Relaxed point defects in YTa3N6 (P21/m)

Each is one defect in a periodic cell, named by the atoms that it adds and removes. Nearby atoms may have rearranged, and its site needn't be the most stable one. Unless it was free, the lattice is the bulk crystal's, which may come from another functional.

Cr in place of one Ta atom (CrN48Ta23Y8, atomic moments summing to 1 μB), loosely relaxed in r2SCAN:
80
Lattice="-5.8451 0 -8.4467 8.5313 -6.3016 0.0018 -8.5313 -6.3016 -0.0018" pbc="T T T"
Ta -8.583 -8.639 -8.381
Ta -8.575 -5.487 -8.357
Ta -0.058 -5.488 -8.359
Ta -8.598 -2.341 -8.372
N -7.173 -10.245 -8.081
N -7.158 -7.104 -8.075
N 1.341 -7.107 -8.075
N -7.154 -3.919 -8.083
N -10.602 -8.663 -7.623
N -2.076 -8.681 -7.607
N -10.582 -5.518 -7.584
N -2.041 -5.509 -7.572
Y -5.766 -8.628 -6.802
Y -5.803 -5.484 -6.776
Y -5.76 -2.342 -6.84
Y 2.709 -5.489 -6.733
N -3.911 -10.233 -6.465
N -3.898 -7.081 -6.459
N -3.906 -3.923 -6.467
N -3.92 -0.781 -6.474
N -0.066 -8.653 -6.182
N -8.576 -8.634 -6.194
N -8.432 -5.472 -6.212
N 0.081 -5.496 -6.202
Ta -2.618 -8.681 -5.666
Ta -11.306 -5.543 -5.698
Ta -2.688 -5.522 -5.662
Ta -2.624 -2.376 -5.684
N -6.293 -10.121 -5.053
N 2.255 -7.082 -4.955
Ta -8.324 -6.998 -4.977
N -6.283 -7.022 -4.991
Ta -8.404 -3.857 -4.963
N -6.289 -3.858 -5.015
Ta 0.207 -3.853 -4.97
Ta 0.228 -6.979 -4.921
N -10.39 -7.061 -4.596
N -1.861 -7.075 -4.564
N -1.861 -3.941 -4.565
N -1.882 -10.267 -4.546
N -3.979 -8.68 -3.885
N -3.99 -5.524 -3.88
N -3.97 -2.348 -3.871
N 4.476 -5.561 -3.849
Ta 2.507 -8.83 -3.605
Ta -6.019 -8.903 -3.499
N 0.456 -8.695 -3.451
Ta -6.021 -5.683 -3.455
N 0.504 -5.555 -3.472
N -8.084 -5.55 -3.471
N 0.456 -2.407 -3.464
Cr 2.517 -5.781 -3.427
Ta -3.251 -10.262 -2.767
Ta -3.174 -7.1 -2.753
Ta 5.408 -7.074 -2.765
Ta -3.211 -3.924 -2.754
N 2.584 -6.977 -2.285
N 2.686 -4.107 -2.304
N -5.811 -3.953 -2.27
N -5.828 -7.16 -2.248
N -1.946 -11.831 -1.989
N -1.959 -8.674 -1.985
N -1.942 -5.523 -1.991
N -1.94 -2.376 -1.99
Y -0.082 -10.242 -1.667
Y -8.582 -7.107 -1.667
Y -0.066 -7.088 -1.67
Y -0.063 -3.956 -1.689
N 4.683 -7.1 -0.883
N -3.776 -7.075 -0.83
N -3.778 -3.951 -0.829
N 4.732 -3.943 -0.838
N 1.334 -8.639 -0.401
N -7.212 -5.511 -0.392
N 1.316 -5.524 -0.358
N 1.336 -2.384 -0.412
Ta 2.748 -10.277 -0.091
Ta -5.771 -7.11 -0.093
Ta 2.735 -3.979 -0.084
Ta 2.708 -7.111 -0.013

Cr in place of one Ta atom (CrN48Ta23Y8, charge +2, atomic moments summing to 0.8 μB), loosely relaxed in r2SCAN:
80
Lattice="-5.8451 0 -8.4467 8.5313 -6.3016 0.0018 -8.5313 -6.3016 -0.0018" pbc="T T T"
Ta -8.675 -8.611 -8.376
Ta -8.669 -2.381 -8.376
Ta -0.03 -5.495 -8.341
N -7.143 -6.909 -8.115
N -7.131 -4.121 -8.114
N -7.162 -10.267 -8.048
N 1.362 -7.079 -8.048
N -2.077 -8.698 -7.627
N -10.607 -8.631 -7.62
N -10.816 -5.524 -7.568
N -2.069 -5.508 -7.615
Y -5.69 -11.81 -6.803
Y -5.802 -8.669 -6.804
Y -5.798 -2.344 -6.801
Y -5.621 -5.507 -6.747
N -3.874 -7.09 -6.458
N -3.886 -3.915 -6.461
N -3.9 -10.198 -6.445
N -3.904 -0.808 -6.443
N 0.063 -8.691 -6.235
N -8.452 -8.611 -6.242
N -0.126 -5.502 -6.153
N -8.866 -5.497 -6.092
Ta -2.728 -8.688 -5.697
Ta -2.735 -2.359 -5.697
Ta -11.081 -5.517 -5.577
Ta -2.545 -5.521 -5.628
N -6.288 -10.214 -4.993
Ta 0.177 -7.07 -4.987
N 2.245 -7.064 -4.998
Ta -8.369 -7.024 -4.954
N -6.302 -7.012 -5.002
Ta -8.368 -3.909 -4.965
N -6.298 -3.944 -4.987
Ta 0.183 -3.858 -5.003
N -1.867 -10.19 -4.476
N -10.401 -7.125 -4.485
N -1.852 -7.11 -4.517
N -1.857 -3.9 -4.526
N -3.996 -8.669 -3.91
N -3.926 -5.517 -3.876
N 4.565 -5.514 -3.907
N -3.999 -2.366 -3.901
Ta -6.027 -8.752 -3.498
N 0.451 -8.687 -3.476
Ta 2.503 -8.719 -3.498
Ta -6.024 -5.581 -3.495
Ta 2.498 -5.589 -3.533
N 0.464 -5.537 -3.487
N 0.453 -2.374 -3.485
N -8.052 -5.537 -3.418
Ta -3.223 -10.242 -2.756
Ta 5.301 -7.061 -2.752
Ta -3.285 -7.129 -2.747
Ta -3.271 -3.883 -2.741
N -5.635 -7.132 -2.291
N 2.734 -7.093 -2.276
N 2.733 -3.963 -2.274
N -5.653 -3.923 -2.273
N -1.999 -11.825 -1.979
N -2.003 -8.632 -1.95
N -1.825 -5.517 -1.979
N -1.996 -2.407 -1.947
Y -0.001 -7.105 -1.734
Y 0.009 -3.934 -1.734
Y -0.113 -10.239 -1.641
Y -0.121 -0.792 -1.641
N -3.778 -10.2 -0.801
N 4.747 -7.126 -0.801
N -3.689 -6.917 -0.733
N -3.676 -4.123 -0.721
N -7.195 -5.511 -0.455
N 1.287 -8.643 -0.413
N 1.348 -5.507 -0.408
N 1.295 -2.367 -0.422
Cr -2.19 -5.501 -0.266
Ta 2.786 -10.262 -0.11
Ta -5.759 -7.098 -0.113
Ta 2.737 -7.099 -0.075
Ta 2.743 -3.959 -0.077

Cr in place of one Ta atom (CrN48Ta23Y8, charge +1), loosely relaxed in HSE06:
80
Lattice="-5.8451 0 -8.4467 8.5313 -6.3016 0.0018 -8.5313 -6.3016 -0.0018" pbc="T T T"
Ta -8.6 -8.626 -8.387
Ta -3.143 -7.106 -8.425
Ta -8.575 -5.478 -8.355
Ta -0.067 -5.485 -8.369
Ta -8.592 -2.335 -8.378
N -7.189 -10.237 -8.071
N -7.168 -7.096 -8.063
N 1.337 -7.09 -8.061
N -7.157 -3.904 -8.077
N -10.619 -8.651 -7.633
N -2.054 -8.684 -7.586
N -10.585 -5.518 -7.579
N -2.039 -5.49 -7.594
Y -5.739 -2.34 -6.859
Y -5.823 -11.752 -6.786
Y -5.756 -8.604 -6.811
Y -5.791 -5.47 -6.783
N -3.899 -10.221 -6.464
N -3.865 -7.065 -6.451
N -3.878 -3.926 -6.46
N -3.937 -0.763 -6.455
N -8.644 -8.618 -6.182
N -0.045 -8.624 -6.154
N -8.43 -5.456 -6.208
N 0.021 -5.514 -6.169
Ta -2.607 -8.691 -5.656
Ta -11.317 -5.535 -5.708
Ta -2.656 -5.483 -5.687
Ta -2.594 -2.368 -5.678
N -6.312 -10.087 -5.098
Ta -8.335 -6.981 -4.979
N -6.288 -7.015 -5.008
Ta -8.387 -3.864 -4.954
N -6.283 -3.854 -5.013
Ta 0.217 -3.829 -4.994
Ta 0.146 -7.003 -4.9
N 2.301 -6.977 -4.914
N -10.397 -7.044 -4.594
N -1.884 -10.262 -4.545
N -1.839 -7.061 -4.533
N -1.857 -3.928 -4.548
N -3.974 -8.671 -3.888
N -3.98 -5.523 -3.875
N -3.975 -2.349 -3.866
N 4.435 -5.565 -3.825
Ta 2.529 -8.892 -3.565
Ta -6.014 -8.921 -3.51
Cr 2.49 -5.91 -3.524
Ta -6.01 -5.719 -3.486
N -8.078 -5.544 -3.476
N 0.463 -2.411 -3.47
N 0.477 -8.682 -3.45
N 0.589 -5.561 -3.435
Ta -3.293 -10.269 -2.769
Ta -3.212 -3.941 -2.757
Ta -3.178 -7.101 -2.735
Ta 5.416 -7.079 -2.744
N -5.827 -7.166 -2.253
N 2.599 -6.989 -2.336
N 2.733 -4.094 -2.315
N -5.795 -3.98 -2.265
N -1.965 -11.827 -1.99
N -1.976 -8.658 -1.977
N -1.941 -5.517 -1.985
N -1.946 -2.358 -1.983
Y -0.106 -10.239 -1.67
Y -8.576 -7.1 -1.671
Y -0.068 -3.949 -1.686
Y -0.071 -7.078 -1.642
N 4.665 -7.098 -0.88
N -3.784 -7.055 -0.824
N -3.775 -3.945 -0.825
N 4.741 -3.929 -0.831
N 1.351 -8.627 -0.404
N -7.203 -5.498 -0.394
N 1.332 -5.529 -0.365
N 1.327 -2.378 -0.411
Ta 2.759 -10.263 -0.081
Ta -5.778 -7.103 -0.101
Ta 2.748 -3.97 -0.114

Cr in place of one Ta atom (CrN48Ta23Y8, atomic moments summing to 1 μB), loosely relaxed in HSE06:
80
Lattice="-5.8451 0 -8.4467 8.5313 -6.3016 0.0018 -8.5313 -6.3016 -0.0018" pbc="T T T"
Ta -8.591 -8.639 -8.38
Ta -3.143 -7.11 -8.442
Ta -8.578 -5.488 -8.359
Ta -0.066 -5.492 -8.361
Ta -8.604 -2.337 -8.374
N -7.186 -10.246 -8.076
N -7.168 -7.104 -8.065
N 1.333 -7.108 -8.067
N -7.165 -3.916 -8.076
N -10.605 -8.663 -7.626
N -2.077 -8.681 -7.606
N -10.58 -5.517 -7.591
N -2.044 -5.508 -7.577
Y -5.74 -2.345 -6.851
Y -5.755 -8.631 -6.805
Y -5.796 -5.485 -6.78
Y 2.71 -5.485 -6.736
N -3.897 -10.238 -6.466
N -3.886 -7.08 -6.455
N -3.89 -3.928 -6.467
N -3.906 -0.774 -6.476
N -8.596 -8.634 -6.183
N -0.087 -8.65 -6.169
N -8.431 -5.471 -6.208
N 0.071 -5.495 -6.195
Ta -2.602 -8.68 -5.66
Ta -11.291 -5.543 -5.705
Ta -2.671 -5.519 -5.661
Ta -2.61 -2.375 -5.682
N -6.3 -10.116 -5.059
N 2.248 -7.084 -4.962
Ta -8.322 -6.987 -4.977
N -6.285 -7.023 -4.991
Ta -8.408 -3.851 -4.961
N -6.293 -3.86 -5.022
Ta 0.209 -3.847 -4.967
Ta 0.232 -6.967 -4.915
N -10.39 -7.063 -4.597
N -1.86 -7.076 -4.561
N -1.863 -3.937 -4.565
N -1.885 -10.264 -4.545
N -3.975 -8.683 -3.883
N 4.488 -5.561 -3.85
N -3.987 -5.524 -3.884
N -3.973 -2.345 -3.868
Ta 2.502 -8.845 -3.625
Ta -6.018 -8.906 -3.509
Ta -6.018 -5.688 -3.457
N -8.077 -5.558 -3.469
N 0.52 -5.564 -3.46
N 0.462 -2.415 -3.46
N 0.461 -8.704 -3.445
Cr 2.527 -5.797 -3.425
Ta -3.27 -10.268 -2.769
Ta -3.189 -7.101 -2.751
Ta 5.405 -7.068 -2.764
Ta -3.226 -3.924 -2.754
N -5.815 -7.161 -2.255
N 2.597 -6.965 -2.304
N 2.711 -4.107 -2.319
N -5.793 -3.954 -2.282
N -1.957 -11.833 -1.985
N -1.978 -8.669 -1.979
N -1.959 -5.523 -1.988
N -1.956 -2.373 -1.988
Y -0.099 -10.245 -1.665
Y -8.584 -7.108 -1.662
Y -0.086 -7.09 -1.662
Y -0.076 -3.954 -1.685
N 4.673 -7.1 -0.883
N -3.777 -7.075 -0.825
N -3.78 -3.949 -0.825
N 4.733 -3.945 -0.833
N 1.341 -8.635 -0.408
N -7.203 -5.507 -0.4
N 1.322 -5.523 -0.363
N 1.343 -2.382 -0.417
Ta 2.751 -10.274 -0.09
Ta -5.768 -7.109 -0.094
Ta 2.736 -3.978 -0.086

Cr in place of one Ta atom (CrN48Ta23Y8, charge -1, atomic moments summing to 1.9 μB), loosely relaxed in HSE06:
80
Lattice="-5.8451 0 -8.4467 8.5313 -6.3016 0.0018 -8.5313 -6.3016 -0.0018" pbc="T T T"
Ta -8.586 -8.637 -8.366
Ta -8.591 -5.488 -8.361
Ta -0.052 -5.49 -8.356
Ta -8.6 -2.337 -8.371
N -7.16 -10.236 -8.069
N -7.162 -7.095 -8.057
N 1.351 -7.109 -8.068
N -7.169 -3.935 -8.063
N -10.603 -8.664 -7.625
N -2.08 -8.655 -7.626
N -10.598 -5.508 -7.611
N -2.047 -5.51 -7.596
Y -5.744 -8.645 -6.796
Y -5.79 -5.497 -6.791
Y -5.745 -2.358 -6.81
Y 2.742 -5.503 -6.734
N -3.888 -10.227 -6.476
N -3.892 -7.071 -6.466
N -3.889 -3.926 -6.46
N -3.891 -0.774 -6.476
N -8.589 -8.651 -6.17
N -0.069 -8.65 -6.175
N -8.53 -5.492 -6.189
N 0.091 -5.494 -6.202
Ta -2.611 -8.667 -5.672
Ta -11.217 -5.529 -5.691
Ta -2.701 -5.533 -5.677
Ta -2.614 -2.385 -5.677
N -6.283 -10.163 -5.003
N 2.241 -7.131 -4.975
Ta -8.328 -7.017 -4.962
N -6.303 -7.026 -5
Ta -8.363 -3.86 -4.964
N -6.309 -3.887 -5
Ta 0.236 -6.985 -4.932
Ta 0.218 -3.881 -4.94
N -10.408 -7.072 -4.561
N -1.863 -7.071 -4.569
N -1.858 -3.945 -4.564
N -1.883 -10.246 -4.548
N -3.976 -8.67 -3.904
N -3.991 -5.518 -3.896
N 4.494 -5.517 -3.894
N -3.974 -2.366 -3.897
Ta -6.007 -8.857 -3.479
N 0.442 -8.697 -3.45
Ta 2.492 -8.744 -3.543
Cr 2.53 -5.687 -3.493
N -8.084 -5.553 -3.461
Ta -6.024 -5.63 -3.472
N 0.513 -5.542 -3.473
N 0.461 -2.401 -3.451
Ta -3.256 -10.248 -2.761
Ta 5.295 -7.057 -2.79
Ta -3.22 -3.919 -2.753
Ta -3.217 -7.088 -2.747
N -5.768 -7.131 -2.275
N 2.694 -7.047 -2.301
N -5.782 -3.953 -2.281
N 2.758 -4.018 -2.257
N -1.985 -11.821 -1.992
N -1.986 -8.658 -1.98
N -1.969 -5.522 -1.986
N -1.979 -2.376 -1.985
Y -0.102 -10.24 -1.66
Y -0.076 -7.081 -1.667
Y -0.073 -3.945 -1.664
Y -0.104 -0.798 -1.661
N 4.727 -7.086 -0.853
N -3.78 -7.079 -0.81
N -3.782 -3.943 -0.818
N 4.763 -3.937 -0.811
N 1.33 -8.639 -0.418
N -7.213 -5.506 -0.406
N 1.319 -5.504 -0.383
N 1.328 -2.358 -0.41
Ta 2.745 -10.261 -0.087
Ta -5.79 -7.107 -0.084
Ta 2.738 -7.092 -0.098
Ta 2.76 -3.968 -0.099

Cr in place of one Ta atom (CrN48Ta23Y8, charge -2, atomic moments summing to 2.7 μB), loosely relaxed in HSE06:
80
Lattice="-5.8451 0 -8.4467 8.5313 -6.3016 0.0018 -8.5313 -6.3016 -0.0018" pbc="T T T"
Ta -8.587 -8.648 -8.365
Ta -8.617 -5.497 -8.357
Ta -0.046 -5.503 -8.344
Ta -8.598 -2.345 -8.35
N -7.145 -10.228 -8.055
N 1.38 -7.133 -8.051
N -7.167 -7.098 -8.041
N -7.172 -3.968 -8.044
N -2.09 -8.651 -7.637
N -10.619 -5.518 -7.64
N -2.05 -5.516 -7.605
N -2.077 -2.375 -7.639
Y -5.722 -8.674 -6.786
Y -5.787 -5.526 -6.801
Y 2.767 -5.529 -6.751
Y -5.731 -2.385 -6.787
N -3.867 -10.245 -6.487
N -3.89 -7.07 -6.478
N -3.883 -3.937 -6.48
N -3.871 -0.784 -6.488
N -8.636 -8.663 -6.156
N -0.113 -8.654 -6.164
N -8.658 -5.506 -6.157
N 0.093 -5.497 -6.191
Ta -2.576 -8.692 -5.665
Ta -2.724 -5.565 -5.685
Ta -11.143 -5.546 -5.686
Ta -2.595 -2.41 -5.676
N -6.292 -10.2 -4.992
N 2.239 -7.152 -5
N -6.329 -7.064 -5.021
N -6.33 -3.98 -5.026
Ta -8.345 -6.998 -4.943
Ta 0.23 -6.93 -4.881
Ta 0.19 -3.852 -4.921
Ta -8.336 -3.813 -4.942
N -1.868 -7.08 -4.573
N -1.869 -3.96 -4.552
N -1.876 -10.248 -4.526
N -10.416 -7.101 -4.527
N -3.971 -8.675 -3.945
N -3.998 -5.532 -3.93
N 4.548 -5.526 -3.905
N -3.981 -2.385 -3.945
Cr 2.543 -5.519 -3.624
Ta -5.995 -8.789 -3.482
Ta 2.534 -8.584 -3.481
N 0.455 -5.559 -3.451
Ta -6.025 -5.535 -3.5
N 0.46 -8.718 -3.429
N -8.084 -5.583 -3.439
N 0.463 -2.425 -3.427
Ta -3.291 -10.269 -2.775
Ta 5.239 -7.069 -2.779
Ta -3.263 -7.097 -2.745
Ta -3.26 -3.931 -2.745
N -5.706 -7.112 -2.316
N 2.846 -7.088 -2.291
N 2.847 -3.973 -2.285
N -5.71 -3.945 -2.316
N -1.999 -11.83 -1.965
N -2.004 -8.654 -1.976
N -2.012 -5.532 -1.98
N -2.007 -2.408 -1.978
Y -0.13 -10.258 -1.655
Y -0.105 -7.103 -1.65
Y -0.099 -3.969 -1.659
Y -0.139 -0.816 -1.659
N -3.787 -7.093 -0.798
N 4.778 -7.084 -0.797
N 4.782 -3.951 -0.794
N -3.789 -3.941 -0.792
N 1.322 -8.659 -0.431
N -7.223 -5.515 -0.429
N 1.333 -5.515 -0.42
N 1.324 -2.366 -0.428
Ta 2.731 -10.256 -0.084
Ta -5.8 -7.118 -0.092
Ta 2.77 -7.09 -0.126
Ta 2.772 -3.975 -0.115

Cr in place of one Ta atom (CrN48Ta23Y8, charge -3, atomic moments summing to 1.9 μB), relaxed in HSE06:
80
Lattice="-5.8451 0 -8.4467 8.5313 -6.3016 0.0018 -8.5313 -6.3016 -0.0018" pbc="T T T"
Ta -8.569 -8.653 -8.357
Ta -8.592 -5.498 -8.361
Ta -8.58 -2.349 -8.358
Ta -0.027 -5.503 -8.344
N -7.159 -10.234 -8.115
N -7.175 -7.092 -8.11
N 1.366 -7.105 -8.112
N -7.176 -3.959 -8.112
N -10.578 -8.657 -7.581
N -2.058 -8.665 -7.587
N -10.592 -5.51 -7.591
N -2.031 -5.517 -7.553
Y -5.817 -8.672 -6.78
Y -5.85 -5.519 -6.789
Y -5.826 -2.374 -6.779
Y 2.705 -5.522 -6.745
N -3.948 -10.234 -6.443
N -3.965 -7.077 -6.449
N -3.957 -3.926 -6.445
N -3.947 -0.781 -6.444
N 0.136 -8.653 -6.253
N -8.389 -8.663 -6.237
N -8.42 -5.508 -6.244
N 0.216 -5.494 -6.25
Ta -2.722 -8.713 -5.692
Ta -11.276 -5.553 -5.705
Ta -2.814 -5.576 -5.688
Ta -2.737 -2.411 -5.701
N -6.291 -7.054 -4.966
Ta -8.307 -7.017 -4.986
N -6.296 -3.951 -4.971
Ta -8.299 -3.829 -4.991
N -6.267 -10.202 -4.937
N 2.258 -7.125 -4.942
Ta 0.247 -6.954 -4.914
Ta 0.221 -3.884 -4.941
N -1.86 -7.089 -4.662
N -1.858 -3.945 -4.651
N -1.872 -10.245 -4.639
N -10.409 -7.095 -4.63
N -3.98 -8.657 -3.818
N -3.986 -5.521 -3.803
N 4.543 -5.516 -3.798
N -3.981 -2.383 -3.805
Cr 2.502 -5.527 -3.555
Ta -6.041 -8.794 -3.454
N 0.416 -8.69 -3.506
Ta 2.487 -8.598 -3.452
N -8.114 -5.553 -3.504
Ta -6.064 -5.552 -3.465
N 0.439 -5.533 -3.503
N 0.43 -2.394 -3.494
Ta -3.156 -10.244 -2.764
Ta -3.063 -7.077 -2.752
Ta 5.373 -7.042 -2.785
Ta -3.044 -3.909 -2.752
N -6.02 -7.095 -2.213
N 2.554 -7.113 -2.205
N -6.04 -3.949 -2.22
N 2.578 -3.946 -2.192
N -1.911 -11.827 -2.002
N -1.901 -8.671 -2.004
N -1.882 -5.527 -2.007
N -1.889 -2.393 -1.997
Y -0.04 -10.242 -1.68
Y -8.574 -7.1 -1.678
Y 0.007 -7.088 -1.658
Y 0.014 -3.953 -1.661
N -3.779 -10.245 -0.859
N -3.803 -7.093 -0.889
N 4.753 -7.087 -0.868
N -3.809 -3.944 -0.893
N 1.319 -8.66 -0.338
N -7.221 -5.513 -0.332
N 1.331 -5.511 -0.335
N 1.322 -2.362 -0.337
Ta 2.712 -10.247 -0.122
Ta -5.817 -7.108 -0.117
Ta 2.747 -7.086 -0.124
Ta 2.749 -3.966 -0.105
